Relaxed point defects in MgSiP2 (I-42d)

Each is one defect in a periodic cell, named by the atoms that it adds and removes. Nearby atoms may have rearranged, and its site needn't be the most stable one. Unless it was free, the lattice is the bulk crystal's, which may come from another functional.

One P vacancy (Mg12P23Si12, charge +3), relaxed in r2SCAN+rVV10:
47
Lattice="-8.5775 2.8592 -5.071 -2.8592 8.5775 5.071 2.8592 8.5775 -5.071" pbc="T T T"
Mg -5.728 8.483 -7.676
Mg -5.922 14.518 -7.427
Si -2.607 11.018 -7.225
P -7.084 12.579 -6.408
P -7.276 6.882 -6.281
P -4.365 10.165 -6.327
Si -5.494 6.084 -5.41
Si -5.734 17.123 -5.07
Mg -2.813 8.513 -4.973
Si -5.707 11.459 -5.035
Mg -2.855 14.318 -5.002
P -6.918 10.032 -3.822
P -1.14 10.013 -3.798
P -4.485 12.841 -3.793
P -6.894 15.666 -3.848
P -4.575 7.095 -3.728
P 1.138 7.057 -3.749
Mg -8.612 11.446 -2.589
Si -5.671 14.286 -2.579
Mg -2.825 5.65 -2.547
Si -5.747 8.636 -2.543
Si -0.009 8.553 -2.544
Mg -2.81 11.436 -2.517
P -7.107 7.406 -1.251
P -1.487 7.414 -1.314
P -4.307 9.796 -1.292
P -7.17 13.124 -1.338
P -1.402 13.132 -1.271
P -4.297 15.48 -1.271
P -1.397 1.706 -1.229
P -4.298 4.03 -1.204
P -9.975 9.804 -1.242
Mg 0.008 11.396 -0.073
Mg -0.223 16.968 -0.112
Mg -0.039 5.832 -0.02
Si -2.894 8.597 -0.032
Mg -5.709 11.476 -0.036
Si -2.879 14.259 -0.025
Si -2.813 2.879 0.058
P -1.678 4.392 1.247
P -7.405 10.044 1.223
P -1.659 9.999 1.206
P -4.056 12.83 1.244
P -4.057 7.198 1.28
Si -2.873 5.784 2.549
Si -2.863 11.384 2.454
Mg -5.718 8.606 2.559

One P vacancy (Mg12P23Si12, charge -3), loosely relaxed in r2SCAN+rVV10:
47
Lattice="-8.5775 2.8592 -5.071 -2.8592 8.5775 5.071 2.8592 8.5775 -5.071" pbc="T T T"
Mg -5.687 8.693 -7.684
Si -3.274 11.623 -7.529
P -7.189 7.065 -6.523
P -6.992 12.583 -6.436
P -4.292 10.145 -6.148
Mg -2.837 14.201 -5.08
Si -6.046 5.778 -5.022
Mg -2.825 8.52 -4.955
Si -5.754 11.367 -5.009
Mg -8.343 3.003 -4.803
P 1.204 7.183 -3.95
P -4.607 7.131 -3.802
P -1.096 9.998 -3.804
P -4.601 12.855 -3.755
P -6.934 15.735 -3.84
P -6.995 9.99 -3.725
Mg -7.944 5.283 -2.771
Si 0.073 8.539 -2.572
Mg -2.857 11.413 -2.599
Mg -2.97 5.653 -2.517
Si -5.74 8.549 -2.507
Mg -8.628 11.489 -2.505
Si -5.808 14.302 -2.51
P -1.271 1.622 -1.251
P -1.447 7.386 -1.32
P -4.327 9.794 -1.257
P -1.43 13.122 -1.335
P -4.304 15.507 -1.315
P -4.271 3.915 -1.211
P -7.136 7.339 -1.235
P -10.04 9.819 -1.185
P -7.294 13.202 -1.189
Mg 0.09 11.424 -0.166
Si -2.879 14.303 -0.061
Si -2.7 2.855 0.023
Mg -0.052 5.693 0.003
Si -8.562 8.606 0.007
Si -2.872 8.582 -0.034
Mg -5.87 11.445 -0.009
P -1.642 10.048 1.168
P -4.117 12.872 1.181
P -4.029 7.141 1.253
P -1.488 4.173 1.439
P -7.565 10.124 1.36
Si -2.875 11.48 2.448
Si -2.785 5.727 2.52
Mg -5.722 8.666 2.498

One P vacancy (Mg12P23Si12, charge +1), relaxed in r2SCAN+rVV10:
47
Lattice="-8.5775 2.8592 -5.071 -2.8592 8.5775 5.071 2.8592 8.5775 -5.071" pbc="T T T"
Mg -5.714 11.373 -10.04
Mg -5.717 8.516 -7.54
P -4.306 10.293 -6.379
P -7.087 12.648 -6.44
P -7.178 6.846 -6.274
Mg -2.868 8.577 -5.095
Si -5.724 11.462 -5.09
Si -5.72 17.121 -5.067
Si -5.746 5.663 -5.008
Mg -2.862 14.299 -5.032
P -6.91 10.004 -3.855
P -4.56 7.127 -3.8
P -1.184 10.007 -3.841
P -4.55 12.858 -3.78
P -6.921 15.704 -3.792
P 1.182 7.088 -3.748
Si -5.71 2.865 -2.575
Mg -2.839 5.731 -2.55
Mg -8.577 5.791 -2.63
Si -5.724 8.594 -2.559
Si 0.002 8.583 -2.566
Mg -8.569 11.419 -2.565
Mg -2.848 11.436 -2.55
Si -5.747 14.28 -2.511
Mg -2.855 17.168 -2.47
P -4.305 4.074 -1.298
P -7.137 7.375 -1.296
P -1.436 7.43 -1.292
P -4.287 9.769 -1.294
P -1.427 13.119 -1.279
P -1.371 1.665 -1.183
P -9.987 9.785 -1.228
P -7.187 13.072 -1.231
P -4.305 15.46 -1.244
Mg 0.023 11.433 -0.054
Si -2.863 2.878 -0.007
Mg -0.023 5.746 -0.049
Si -2.867 8.596 -0.013
Mg -5.7 11.428 -0.018
Si -2.864 14.264 0.008
P -1.7 4.345 1.241
P -7.386 10.006 1.247
P -1.644 10.003 1.243
P -4.06 7.188 1.274
P -4.039 12.834 1.288
Si -2.836 11.399 2.534
Si -2.878 5.772 2.554

One P vacancy (Mg12P23Si12, charge -1), loosely relaxed in r2SCAN+rVV10:
47
Lattice="-8.5775 2.8592 -5.071 -2.8592 8.5775 5.071 2.8592 8.5775 -5.071" pbc="T T T"
Mg -5.683 8.652 -7.677
Si -3.112 11.327 -7.657
P -7.181 7.061 -6.503
P -6.994 12.625 -6.472
P -4.269 10.097 -6.152
Mg -8.504 14.268 -5.171
Si -5.723 11.379 -5.056
Si -5.669 17.092 -5.062
Si -6.087 5.749 -5.025
Mg -2.844 14.231 -5.043
Mg -2.845 8.462 -4.92
Mg -8.112 3.068 -4.727
P 1.256 7.238 -3.912
P -4.66 7.082 -3.802
P -6.973 10.004 -3.786
P -1.162 10.025 -3.801
P -6.915 15.697 -3.814
P -4.588 12.842 -3.745
Mg -8.331 5.659 -2.848
Mg -2.95 5.678 -2.562
Si 0.054 8.588 -2.59
Si -5.739 8.563 -2.543
Mg -2.874 11.427 -2.53
Mg -8.598 11.467 -2.528
Si -5.804 14.272 -2.47
Mg -2.779 17.168 -2.422
P -1.46 7.43 -1.355
P -4.371 3.957 -1.349
P -7.138 7.313 -1.308
P -4.345 9.785 -1.253
P -1.407 13.118 -1.294
P -4.295 15.466 -1.255
P -9.965 9.792 -1.176
P -7.32 13.167 -1.169
P -1.266 1.675 -1.136
Mg -0.048 5.757 -0.077
Si -2.858 2.874 -0.032
Si -2.87 8.603 -0.031
Mg -5.847 11.455 0.002
Si -2.828 14.306 -0.011
P -1.658 10.036 1.216
P -4.079 12.873 1.211
P -1.649 4.294 1.262
P -4.024 7.15 1.259
P -7.39 9.933 1.336
Si -2.866 11.487 2.497
Si -2.817 5.762 2.562

One P vacancy (Mg12P23Si12, charge +2, atomic moments summing to 0.3 μB), relaxed in r2SCAN+rVV10:
47
Lattice="-8.5775 2.8592 -5.071 -2.8592 8.5775 5.071 2.8592 8.5775 -5.071" pbc="T T T"
Mg -5.721 8.502 -7.646
Si -2.674 11.135 -7.357
P -7.078 12.608 -6.427
P -7.22 6.916 -6.335
P -4.347 10.197 -6.33
Si -5.679 5.854 -5.185
Si -5.73 17.109 -5.077
Mg -2.829 8.534 -5.014
Si -5.717 11.463 -5.05
Mg -2.86 14.311 -5.026
P -4.566 7.125 -3.766
P 1.155 7.086 -3.76
P -6.921 10.023 -3.832
P -1.161 10.018 -3.808
P -4.511 12.853 -3.785
P -6.907 15.679 -3.83
Mg -2.843 5.697 -2.556
Si -5.731 8.62 -2.554
Si -0.006 8.569 -2.553
Mg -8.592 11.445 -2.57
Mg -8.666 5.858 -2.512
Mg -2.832 11.438 -2.525
Si -5.715 14.282 -2.545
Mg -2.838 17.162 -2.48
P -7.12 7.393 -1.282
P -1.468 7.426 -1.303
P -4.306 9.789 -1.286
P -7.191 13.115 -1.281
P -1.415 13.129 -1.272
P -4.303 15.47 -1.262
P -1.381 1.695 -1.212
P -4.292 4.044 -1.238
P -9.981 9.797 -1.234
Mg 0.017 11.411 -0.071
Si -2.826 2.876 0.039
Mg -0.028 5.793 -0.044
Si -2.884 8.603 -0.021
Mg -5.716 11.469 -0.036
Si -2.875 14.266 -0.01
Mg -0.12 17.037 -0.02
P -1.682 4.374 1.248
P -7.374 9.999 1.224
P -1.656 10.007 1.226
P -4.055 7.187 1.272
P -4.059 12.84 1.259
Si -2.852 11.41 2.491
Si -2.874 5.778 2.554

One P vacancy (Mg12P23Si12, charge -2, atomic moments summing to 0.2 μB), relaxed in r2SCAN+rVV10:
47
Lattice="-8.5775 2.8592 -5.071 -2.8592 8.5775 5.071 2.8592 8.5775 -5.071" pbc="T T T"
Mg -5.679 8.678 -7.684
Si -3.195 11.559 -7.552
P -7.178 7.073 -6.51
P -6.99 12.599 -6.451
P -4.278 10.138 -6.161
Si -6.051 5.785 -5.013
Mg -2.829 8.506 -4.954
Si -5.748 11.365 -5.028
Mg -2.833 14.23 -5.037
Mg -8.363 2.982 -4.866
P 1.205 7.185 -3.923
P -4.614 7.128 -3.797
P -1.127 10.007 -3.792
P -4.599 12.846 -3.753
P -6.929 15.719 -3.834
P -6.986 9.995 -3.74
Mg -7.966 5.308 -2.819
Si 0.061 8.557 -2.569
Mg -2.87 11.417 -2.564
Mg -2.958 5.671 -2.528
Si -5.738 8.557 -2.51
Mg -8.615 11.489 -2.511
Si -5.815 14.287 -2.5
P -7.14 7.317 -1.273
P -1.446 7.399 -1.318
P -1.431 13.119 -1.319
P -4.309 15.494 -1.307
P -1.299 1.661 -1.242
P -4.296 3.948 -1.235
P -10.006 9.796 -1.201
P -4.332 9.787 -1.24
P -7.31 13.199 -1.178
Mg 0.086 11.422 -0.153
Si -2.875 14.304 -0.05
Si -2.761 2.867 0.023
Mg -0.051 5.707 -0.006
Si -8.553 8.566 0.003
Si -2.857 8.596 -0.023
Mg -5.865 11.459 -0.009
P -1.643 10.057 1.193
P -4.107 12.875 1.19
P -4.008 7.148 1.265
P -7.525 10.08 1.337
P -1.532 4.195 1.396
Si -2.792 5.716 2.533
Mg -5.715 8.648 2.535
Si -2.863 11.501 2.467

One Mg vacancy (Mg11P24Si12, charge -2), loosely relaxed in r2SCAN+rVV10:
47
Lattice="-8.5775 2.8592 -5.071 -2.8592 8.5775 5.071 2.8592 8.5775 -5.071" pbc="T T T"
Mg -5.732 8.661 -7.758
P -7.101 6.95 -6.378
P -4.305 10.272 -6.379
P -7.167 12.629 -6.373
Si -5.723 5.718 -5.064
Mg -8.57 8.576 -5.075
Mg -2.864 8.601 -5.126
Si -5.746 11.439 -5.097
P -6.934 4.169 -4.014
P 1.211 7.246 -3.945
P -4.516 7.174 -3.82
P -6.936 10.038 -3.77
P -1.21 10.03 -3.826
P -4.525 12.848 -3.821
P -6.888 15.692 -3.815
Mg -8.556 5.607 -2.713
Si -5.735 2.881 -2.625
Si 0 8.556 -2.605
Mg -2.863 5.73 -2.539
Si -5.728 8.571 -2.549
Mg -2.867 11.431 -2.524
Si -5.707 14.273 -2.543
Si 0.039 14.312 -2.466
Mg -8.67 11.414 -2.393
Mg -2.751 17.18 -2.384
P -4.314 4.056 -1.303
P -7.163 7.339 -1.335
P -1.427 7.405 -1.273
P -7.134 13.114 -1.256
P -1.451 13.108 -1.254
P -4.288 15.46 -1.262
P -4.302 9.752 -1.248
P -1.322 1.667 -1.098
P -10.091 9.792 -1.087
Si -2.855 2.877 -0.04
Mg -5.711 5.729 -0.005
Si -8.575 8.55 -0.036
Si -2.856 8.574 0.026
Mg -5.739 11.418 0.041
Mg -0.01 11.422 0
Si -2.859 14.307 0.049
P -1.687 4.309 1.273
P -4.038 7.137 1.295
P -7.355 9.929 1.315
P -1.674 10.009 1.3
P -4.056 12.847 1.291
Si -2.882 11.432 2.597

One Mg vacancy (Mg11P24Si12, charge -1, atomic moments summing to 0.5 μB), loosely relaxed in r2SCAN+rVV10:
47
Lattice="-8.5775 2.8592 -5.071 -2.8592 8.5775 5.071 2.8592 8.5775 -5.071" pbc="T T T"
Mg -5.709 8.651 -7.752
P -7.094 6.964 -6.374
P -4.313 10.261 -6.371
P -7.17 12.636 -6.37
Si -5.707 5.733 -5.081
Mg -8.57 8.589 -5.08
Mg -2.872 8.59 -5.121
Si -5.75 11.443 -5.098
Si -5.712 17.12 -5.088
P -6.933 4.214 -3.984
P 1.21 7.224 -3.937
P -4.525 7.17 -3.803
P -6.936 10.039 -3.777
P -1.218 10.031 -3.833
P -4.526 12.847 -3.827
P -6.884 15.687 -3.809
Mg -8.573 5.632 -2.673
Si -5.744 2.848 -2.617
Si 0.005 8.579 -2.61
Mg -2.855 5.737 -2.546
Si -5.733 8.583 -2.546
Mg -2.876 11.428 -2.529
Si -5.709 14.261 -2.543
Si 0.026 14.32 -2.454
Mg -8.65 11.417 -2.41
Mg -2.775 17.131 -2.404
P -4.314 4.056 -1.331
P -7.168 7.351 -1.332
P -1.419 7.411 -1.291
P -7.131 13.103 -1.252
P -1.447 13.096 -1.256
P -4.299 15.445 -1.251
P -4.299 9.751 -1.248
P -1.368 1.681 -1.137
P -10.076 9.802 -1.086
Si -2.881 2.901 -0.017
Mg -5.716 5.724 -0.012
Si -2.849 8.576 0.017
Mg -5.73 11.415 0.04
Mg -0.005 11.423 0.007
Si -2.86 14.285 0.034
P -1.683 4.32 1.276
P -4.032 7.132 1.282
P -7.354 9.931 1.312
P -1.661 10 1.298
P -4.049 12.837 1.308
Si -2.839 11.432 2.593

One Si vacancy (Mg12P24Si11, charge -4), relaxed in r2SCAN+rVV10:
47
Lattice="-8.5775 2.8592 -5.071 -2.8592 8.5775 5.071 2.8592 8.5775 -5.071" pbc="T T T"
Mg -5.687 11.417 -10.085
Si -2.811 11.316 -7.62
Mg -5.647 8.748 -7.5
Mg -5.782 14.089 -7.42
P -7.157 6.938 -6.376
P -4.285 10.446 -6.328
P -7.227 12.514 -6.171
Si -5.744 5.702 -5.106
Mg -3.016 8.71 -5.141
Si -0.029 11.442 -5.054
Mg -8.546 14.291 -5.107
Mg -8.531 8.594 -4.967
Mg -2.921 14.152 -4.913
P -6.762 9.931 -3.903
P -6.856 4.264 -3.783
P -4.566 7.113 -3.817
P -1.279 10.028 -3.847
P -4.679 12.839 -3.794
P -6.904 15.782 -3.763
P 1.142 7.208 -3.736
Mg -8.406 11.378 -2.745
Mg -2.859 5.714 -2.582
Si -5.859 8.504 -2.567
Mg -2.973 11.511 -2.607
Si -5.604 14.336 -2.554
Si -0.037 8.734 -2.463
Si 0.037 14.282 -2.505
P -7.166 13.17 -1.355
P -4.259 4.057 -1.293
P -1.44 7.364 -1.279
P -4.287 9.669 -1.34
P -9.948 9.802 -1.29
P -1.429 1.663 -1.246
P -7.144 7.251 -1.182
P -1.441 13.133 -1.249
P -4.323 15.592 -1.156
Mg -5.68 11.46 -0.224
Si -2.873 8.549 -0.023
Si -8.543 8.551 -0.011
Si -2.849 14.37 0.011
P -7.272 10.032 1.132
P -4.041 12.848 1.205
P -1.643 4.239 1.318
P -4.03 7.109 1.282
P -1.684 9.992 1.263
Mg -5.728 8.574 2.525
Si -2.862 11.425 2.525

One Si vacancy (Mg12P24Si11, charge -3, atomic moments summing to 0.5 μB), relaxed in r2SCAN+rVV10:
47
Lattice="-8.5775 2.8592 -5.071 -2.8592 8.5775 5.071 2.8592 8.5775 -5.071" pbc="T T T"
Mg -5.69 11.424 -10.077
Si -2.799 11.32 -7.621
Mg -5.635 8.712 -7.512
Mg -5.685 14.119 -7.456
P -7.154 6.933 -6.376
P -4.309 10.46 -6.339
P -7.211 12.539 -6.25
Si -5.729 5.718 -5.108
Mg -2.997 8.721 -5.134
Mg -8.562 8.557 -4.972
Si -0.007 11.431 -5.048
Mg -8.557 14.287 -5.034
Mg -2.914 14.177 -4.939
P -6.875 9.981 -3.897
P -6.831 4.258 -3.799
P -4.569 7.156 -3.829
P 1.162 7.159 -3.759
P -1.248 10.036 -3.799
P -4.697 12.86 -3.849
P -6.886 15.773 -3.772
Mg -2.885 5.714 -2.592
Si -5.835 8.577 -2.597
Mg -8.474 11.385 -2.638
Mg -2.987 11.533 -2.631
Si -5.6 14.334 -2.557
Si -0.038 8.618 -2.5
Si 0.026 14.275 -2.499
P -4.254 4.044 -1.277
P -1.454 7.337 -1.271
P -4.279 9.707 -1.344
P -9.979 9.783 -1.257
P -1.445 13.104 -1.253
P -7.153 13.176 -1.341
P -1.421 1.655 -1.245
P -7.119 7.311 -1.218
P -4.316 15.588 -1.161
Mg -5.687 11.462 -0.188
Si -8.539 8.558 -0.011
Si -2.876 8.554 -0.028
Si -2.86 14.341 -0.001
P -7.269 10.018 1.153
P -4.05 12.849 1.219
P -4.025 7.104 1.272
P -1.691 9.981 1.278
P -1.644 4.214 1.354
Mg -5.712 8.561 2.527
Si -2.868 11.429 2.528

One interstitial P atom (Mg12P25Si12, charge +1), relaxed in r2SCAN+rVV10:
49
Lattice="-8.5775 2.8592 -5.071 -2.8592 8.5775 5.071 2.8592 8.5775 -5.071" pbc="T T T"
Mg -5.65 8.6 -7.834
Si -2.884 11.17 -7.228
Mg -5.875 14.402 -7.16
P -7.254 7.057 -6.612
P -7.182 12.449 -6.255
P -4.303 9.898 -6.093
Si -5.573 6.017 -5.72
Si -5.706 11.302 -5.034
Mg -8.484 2.954 -4.931
Mg -2.668 8.38 -4.893
Si 0.121 11.396 -4.943
P -6.821 15.721 -4.008
P -5.278 4.818 -3.934
P -4.672 7.078 -3.872
P 1.181 7.163 -3.885
P -4.424 12.788 -3.947
P -6.976 9.974 -3.786
P -1.115 9.976 -3.716
P -7.087 4.134 -3.061
Si -5.558 14.322 -2.812
Mg -8.665 11.466 -2.685
Mg -2.923 5.526 -2.567
Si -0.011 8.467 -2.514
Si -5.783 8.601 -2.537
Mg -2.813 11.438 -2.535
P -7.081 13.203 -1.71
P -4.242 15.472 -1.38
P -1.538 7.302 -1.342
P -4.336 9.79 -1.319
P -1.371 13.123 -1.289
P -1.324 1.684 -1.208
P -7.078 7.447 -1.175
P -9.978 9.873 -1.231
P -4.227 3.901 -1.098
Si -2.92 8.558 -0.078
Mg -5.896 11.54 -0.118
Si -2.843 14.291 -0.084
Mg -5.633 5.691 -0.023
Mg -0.044 5.709 -0.021
Si -8.513 8.695 -0.009
Mg -0.009 11.388 -0.026
P -4.11 12.855 1.111
P -1.745 10.015 1.154
P -4.037 7.152 1.26
P -7.389 10.075 1.347
P -1.579 4.288 1.388
Si -2.945 11.432 2.397
Mg -5.646 8.634 2.547
Si -2.814 5.779 2.552

One interstitial P atom (Mg12P25Si12, charge +3), loosely relaxed in r2SCAN+rVV10:
49
Lattice="-8.5775 2.8592 -5.071 -2.8592 8.5775 5.071 2.8592 8.5775 -5.071" pbc="T T T"
P -4.913 11.928 -8.21
Mg -5.455 8.819 -7.894
Mg -5.845 14.754 -7.284
Si -2.903 11.239 -7.225
P -6.982 7.265 -6.659
P -6.608 12.312 -6.705
P -4.135 9.899 -5.976
Si -5.799 5.95 -5.33
Mg -8.524 8.599 -5.137
Si -5.568 11.248 -4.945
Mg -2.754 14.328 -4.829
Mg -2.751 8.272 -4.695
P -7.774 5.16 -4.428
P -6.874 15.654 -3.96
P 1.089 6.973 -3.945
P -1.023 9.967 -3.807
P -4.534 12.837 -3.786
P -4.68 6.951 -3.681
P -6.936 9.979 -3.739
Mg -2.802 11.394 -2.662
Si 0.09 8.45 -2.642
Mg -8.59 11.464 -2.567
Si -5.798 14.24 -2.572
Mg -2.866 5.615 -2.507
Si -5.681 8.581 -2.514
Mg -3.027 17.14 -2.505
P -1.472 13.14 -1.4
P -1.408 7.407 -1.32
P -9.882 9.753 -1.26
P -4.233 9.808 -1.328
P -7.246 13.123 -1.266
P -4.381 15.421 -1.291
P -4.28 4.024 -1.119
P -6.963 7.467 -1.072
P -0.843 2.001 -0.906
Mg -0.282 16.775 -0.363
Mg 0.011 11.52 -0.226
Mg -5.78 11.408 -0.094
Si -2.983 14.163 -0.097
Si -2.809 8.661 -0.046
Si -2.765 2.94 0.129
Si -8.491 8.601 0.08
P -1.524 10.068 1.137
P -4.122 12.759 1.219
P -1.692 4.475 1.32
P -3.994 7.377 1.399
P -7.446 10.14 1.358
Si -2.618 11.606 2.378
Si -2.872 5.847 2.574

One interstitial P atom (Mg12P25Si12, charge -1), relaxed in r2SCAN+rVV10:
49
Lattice="-8.5775 2.8592 -5.071 -2.8592 8.5775 5.071 2.8592 8.5775 -5.071" pbc="T T T"
Mg -5.743 8.529 -7.76
Si -2.88 11.379 -7.641
P -7.053 6.823 -6.413
P -4.345 10.231 -6.386
P -7.14 12.828 -6.148
Si -5.725 5.639 -5.069
Mg -2.918 8.614 -5.056
Si -5.697 11.467 -5.082
Mg -2.838 14.255 -5.048
Mg -8.533 14.442 -4.8
P -6.96 4.149 -3.891
P -6.908 10 -3.895
P -4.547 7.108 -3.799
P -1.225 10.104 -3.817
P -4.493 12.862 -3.755
P -6.731 15.769 -3.693
P 0.947 7.31 -3.228
Mg -8.598 5.708 -2.666
Mg -8.571 11.468 -2.676
Si -5.76 8.562 -2.583
Mg -2.902 11.424 -2.497
Si -5.641 14.281 -2.449
Mg -2.862 17.039 -2.442
Mg -2.947 5.794 -2.345
Si -0.143 8.91 -2.278
P -0.929 12.752 -1.716
P -9.845 9.724 -1.389
P -4.34 3.99 -1.273
P -7.116 7.315 -1.312
P -4.398 9.795 -1.257
P -7.141 13.07 -1.293
P -1.413 1.531 -1.185
P -1.555 7.59 -1.176
P -4.313 15.471 -1.086
Mg 0.18 5.896 -0.473
Si -2.832 2.847 -0.057
P -1.062 14.143 -0.103
Si -8.482 8.546 -0.037
Mg -0.16 16.735 0.024
Si -3.017 8.64 0.082
Mg -5.758 11.468 0.07
Si -3.094 14.495 0.523
P -1.411 4.343 0.846
P -1.764 10.078 1.248
P -4.03 7.084 1.318
P -7.33 9.948 1.305
P -4.2 12.848 1.529
Si -2.549 5.63 2.259
Si -2.9 11.378 2.64

One interstitial P atom (Mg12P25Si12, charge -3), loosely relaxed in r2SCAN+rVV10:
49
Lattice="-8.5775 2.8592 -5.071 -2.8592 8.5775 5.071 2.8592 8.5775 -5.071" pbc="T T T"
Mg -5.676 8.558 -7.458
Si -2.849 11.461 -7.539
P -7.038 6.798 -6.291
P -7.058 12.617 -6.342
P -4.207 10.225 -6.234
Si -5.422 5.596 -5.155
P -3.171 5.947 -5.184
Mg -2.779 8.406 -5.058
Mg -8.514 2.937 -5.009
Si -5.698 11.394 -5.009
Mg -8.42 14.193 -4.868
Mg -2.914 14.307 -4.948
Si -5.771 17.173 -4.901
P -6.999 9.928 -3.932
P -6.794 4.34 -3.767
P 1.301 7.141 -3.752
P -1.147 9.982 -3.828
P -4.535 12.813 -3.701
P -4.767 7.349 -3.596
P -6.857 15.711 -3.612
Mg -8.897 11.09 -2.856
Mg -2.936 5.801 -2.644
Si 0.068 8.583 -2.557
Mg -8.474 5.763 -2.527
Mg -2.857 11.356 -2.466
Si 0.006 14.224 -2.501
Si -5.892 8.714 -2.386
Si -5.773 14.152 -2.306
P -7.57 12.776 -1.826
P -3.851 15.501 -1.565
P -1.454 7.44 -1.357
P -1.352 1.726 -1.272
P -4.271 4.107 -1.222
P -10.088 9.702 -1.168
P -1.322 12.973 -1.196
P -7.222 7.45 -1.101
P -4.46 9.887 -1.113
Mg -0.015 5.634 -0.215
Si -2.943 8.586 -0.101
Mg -5.911 11.803 -0.101
Si -2.829 2.877 -0.01
Si -2.735 14.319 -0.049
P -3.986 7.116 1.24
P -1.734 9.955 1.153
P -1.611 4.29 1.263
P -7.383 10.122 1.269
P -3.96 12.892 1.305
Mg -5.549 8.757 2.356
Si -2.739 11.446 2.501

One interstitial P atom (Mg12P25Si12, charge +2, atomic moments summing to 0.5 μB), loosely relaxed in r2SCAN+rVV10:
49
Lattice="-8.5775 2.8592 -5.071 -2.8592 8.5775 5.071 2.8592 8.5775 -5.071" pbc="T T T"
Mg -5.661 8.566 -7.802
Si -2.923 11.15 -7.273
Mg -5.875 14.416 -7.24
P -7.268 6.995 -6.539
P -7.149 12.472 -6.281
P -4.319 9.901 -6.104
Si -5.529 6.023 -5.72
Mg -8.518 2.936 -4.963
Si -5.704 11.315 -5.036
Si 0.103 11.41 -4.964
Mg -2.662 8.402 -4.911
P -6.825 15.71 -3.986
P -5.154 4.811 -3.862
P -4.674 7.077 -3.869
P 1.183 7.136 -3.855
P -4.42 12.77 -3.902
P -6.969 9.982 -3.788
P -1.113 9.986 -3.731
P -7.049 4.171 -3.147
Si -5.55 14.331 -2.786
Mg -8.681 11.445 -2.68
Mg -2.872 5.559 -2.519
Si 0.01 8.489 -2.523
Si -5.795 8.603 -2.53
Mg -2.8 11.42 -2.506
P -7.081 13.169 -1.697
P -4.233 15.478 -1.37
P -1.517 7.34 -1.335
P -4.331 9.77 -1.317
P -1.371 13.115 -1.279
P -1.348 1.697 -1.23
P -7.106 7.446 -1.187
P -9.995 9.86 -1.238
P -4.311 3.906 -1.096
Si -2.918 8.558 -0.065
Mg -5.859 11.509 -0.125
Si -2.842 14.281 -0.077
Mg -5.678 5.737 0.012
Mg -0.041 5.737 -0.017
Si -8.537 8.688 -0.012
Mg 0.009 11.383 -0.038
P -1.731 10.016 1.146
P -4.114 12.854 1.126
P -1.601 4.31 1.35
P -4.042 7.157 1.266
P -7.403 10.08 1.324
Si -2.939 11.417 2.382
Mg -5.664 8.639 2.527
Si -2.83 5.772 2.551

One interstitial P atom (Mg12P25Si12, charge -2, atomic moments summing to 0.4 μB), loosely relaxed in r2SCAN+rVV10:
49
Lattice="-8.5775 2.8592 -5.071 -2.8592 8.5775 5.071 2.8592 8.5775 -5.071" pbc="T T T"
Si -2.839 11.458 -7.552
Mg -5.659 8.567 -7.486
P -7.049 6.837 -6.306
P -7.078 12.619 -6.347
P -4.219 10.243 -6.25
P -3.236 5.894 -5.292
Si -5.514 5.632 -5.143
Mg -2.81 8.443 -5.069
Mg -8.534 2.921 -4.991
Si -5.704 11.416 -5.022
Mg -8.463 14.238 -4.961
Mg -2.88 14.306 -5.012
Si -5.754 17.162 -4.926
P -6.978 9.963 -3.891
P -6.816 4.329 -3.765
P -1.152 9.986 -3.828
P 1.286 7.134 -3.734
P -4.52 12.833 -3.734
P -6.872 15.7 -3.666
P -4.735 7.313 -3.612
Mg -8.893 11.084 -2.786
Mg -2.912 5.78 -2.651
Mg -8.491 5.757 -2.521
Si 0.052 8.58 -2.55
Mg -2.853 11.372 -2.501
Si 0 14.231 -2.5
Si -5.853 8.711 -2.394
Si -5.768 14.177 -2.388
P -7.525 12.761 -1.733
P -3.922 15.54 -1.464
P -1.34 1.729 -1.251
P -1.447 7.423 -1.331
P -4.253 4.092 -1.245
P -1.366 13.003 -1.224
P -7.201 7.45 -1.134
P -10.102 9.691 -1.145
P -4.394 9.868 -1.142
Mg 0.001 5.655 -0.159
Si -2.909 8.585 -0.064
Mg -5.848 11.699 -0.071
Si -2.824 2.878 -0.002
Si -2.747 14.321 -0.024
P -1.695 9.972 1.184
P -1.617 4.292 1.275
P -3.994 7.122 1.255
P -7.374 10.087 1.285
P -3.961 12.88 1.298
Mg -5.551 8.742 2.42
Si -2.746 11.446 2.514

One interstitial Mg atom (Mg13P24Si12, charge +2), relaxed in r2SCAN+rVV10:
49
Lattice="-8.5775 2.8592 -5.071 -2.8592 8.5775 5.071 2.8592 8.5775 -5.071" pbc="T T T"
Mg -5.696 11.451 -10.079
Si -2.844 11.445 -7.569
Mg -5.692 8.6 -7.544
P -7.143 12.629 -6.376
P -7.107 6.936 -6.26
P -4.279 10.288 -6.29
Mg -2.865 8.56 -5.1
Si -5.743 11.472 -5.088
Mg -8.427 14.338 -5.081
Si -5.695 5.73 -5.009
Mg -8.564 8.585 -5.006
P -1.118 9.927 -3.882
P -4.593 12.952 -3.873
P -6.874 4.293 -3.765
P 1.232 7.135 -3.766
P -4.508 7.179 -3.765
P -6.904 10.057 -3.792
P -6.893 15.778 -3.758
Mg -2.856 11.439 -3.036
Si -5.74 8.612 -2.568
Mg -8.52 5.732 -2.505
Si 0.017 8.558 -2.533
Si -5.722 14.321 -2.52
Mg -2.835 17.159 -2.506
Mg -2.916 5.755 -2.445
Mg -8.528 11.42 -2.446
P -7.129 7.459 -1.255
P -4.237 9.781 -1.297
P -1.465 13.121 -1.324
P -4.282 15.494 -1.264
P -1.401 1.664 -1.236
P -4.281 4.037 -1.204
P -1.392 7.378 -1.244
P -10.031 9.77 -1.233
P -7.141 13.152 -1.238
Mg -2.846 11.45 -0.199
Si -2.819 2.856 0.013
Mg -5.72 5.767 -0.027
Si -2.83 8.524 0.015
Si -8.573 8.607 0.025
Si -2.852 14.372 0.019
Mg -5.831 11.444 0.052
P -1.639 4.265 1.302
P -4.039 7.141 1.281
P -7.389 9.992 1.331
P -1.62 10.008 1.327
P -4.037 12.898 1.353
Si -2.809 5.719 2.509
Si -2.814 11.453 2.679
